Relaxed point defects in NiGe (Pnma)

Each is one defect in a periodic cell, named by the atoms that it adds and removes. Nearby atoms may have rearranged, and its site needn't be the most stable one. Unless it was free, the lattice is the bulk crystal's, which may come from another functional.

Sc in place of one Ge atom (Ge31Ni32Sc), relaxed in r2SCAN:
64
Lattice="5.3173 -6.8864 5.8069 -5.3173 -6.8864 5.8069 -5.3173 -6.8864 -5.8069" pbc="T T T"
Ge -4.306 -9.474 -2.43
Sc -4.39 -6.026 -2.128
Ni -8.02 -11.252 -1.79
Ni -2.673 -11.189 -1.812
Ni -2.617 -7.876 -1.809
Ni -2.617 -4.176 -1.809
Ni -5.34 -11.173 -1.124
Ni -5.455 -7.986 -1.049
Ge -1.682 -6.026 -0.606
Ge -6.943 -12.912 -0.482
Ge -1.647 -12.912 -0.512
Ge -1.599 -9.51 -0.489
Ge -1.599 -2.541 -0.489
Ge -7.056 -9.573 -0.448
Ge -3.677 -7.784 0.44
Ge -3.648 -11.195 0.48
Ni -5.256 -12.912 1.101
Ni -0.003 -12.912 1.139
Ni -5.291 -9.512 1.126
Ni 0.039 -9.419 1.114
Ni -0.019 -6.026 1.076
Ni 0.039 -2.632 1.114
Ni -2.654 -6.026 1.732
Ni -7.931 -12.912 1.825
Ni -2.609 -12.912 1.779
Ni -2.619 -9.473 1.775
Ge -1.001 -14.674 2.421
Ge -6.298 -14.608 2.409
Ge -6.298 -11.216 2.409
Ge -1.001 -11.15 2.421
Ge -1.035 -7.718 2.398
Ge -1.035 -4.333 2.398
Ge -4.319 -6.026 3.348
Ge -4.295 -16.367 3.398
Ge -4.265 -12.912 3.409
Ge -4.295 -9.457 3.398
Ge 1.011 -9.463 3.377
Ge 1.008 -6.026 3.386
Ni -2.693 -14.661 4.038
Ni -2.693 -11.163 4.038
Ni -2.703 -7.686 4.017
Ni 2.645 -7.749 3.995
Ni -5.328 -18.107 4.679
Ni -5.319 -14.63 4.686
Ni -5.319 -11.194 4.686
Ni -0.023 -7.765 4.683
Ni -5.328 -7.717 4.679
Ni -0.137 -10.952 4.758
Ge -1.628 -12.912 5.293
Ge -1.739 -9.365 5.359
Ge 1.64 -11.154 6.247
Ge -3.662 -14.617 6.307
Ge -3.662 -11.208 6.307
Ge 1.669 -7.742 6.287
Ge -3.712 -18.11 6.367
Ge -3.712 -7.714 6.367
Ni 0.064 -12.912 6.853
Ni 0.026 -9.426 6.933
Ni -2.626 -16.358 7.601
Ni -2.611 -12.912 7.587
Ni -2.626 -9.466 7.601
Ni 2.699 -9.464 7.582
Ge -0.989 -14.633 8.186
Ge -0.989 -11.191 8.186
